Relaxed crystal structures

Zr7O8N4 (P1), relaxed in r2SCAN:
{"group": "P1", "cell": {"a": 6.205, "b": 6.231, "c": 6.305, "alpha": 99.74, "beta": 99.27, "gamma": 99.21}, "sites": [["Zr", "1a", 0, 0, 0], ["Zr", "1a", 0.0907, 0.5738, 0.2776], ["Zr", "1a", 0.3047, 0.1654, 0.5507], ["Zr", "1a", 0.3955, 0.7406, 0.7913], ["Zr", "1a", 0.5469, 0.2562, 0.1104], ["Zr", "1a", 0.686, 0.8812, 0.4189], ["Zr", "1a", 0.8249, 0.4717, 0.7255], ["O", "1a", 0.0133, 0.9678, 0.3308], ["O", "1a", 0.1142, 0.454, 0.5889], ["O", "1a", 0.1176, 0.6808, 0.9882], ["O", "1a", 0.2636, 0.3109, 0.2319], ["O", "1a", 0.5078, 0.4421, 0.8393], ["O", "1a", 0.6031, 0.9327, 0.0881], ["O", "1a", 0.7586, 0.5644, 0.2903], ["O", "1a", 0.8629, 0.285, 0.9816], ["N", "1a", 0.27, 0.0512, 0.8425], ["N", "1a", 0.3618, 0.803, 0.4706], ["N", "1a", 0.6279, 0.2111, 0.4778], ["N", "1a", 0.7658, 0.7951, 0.7305]]}
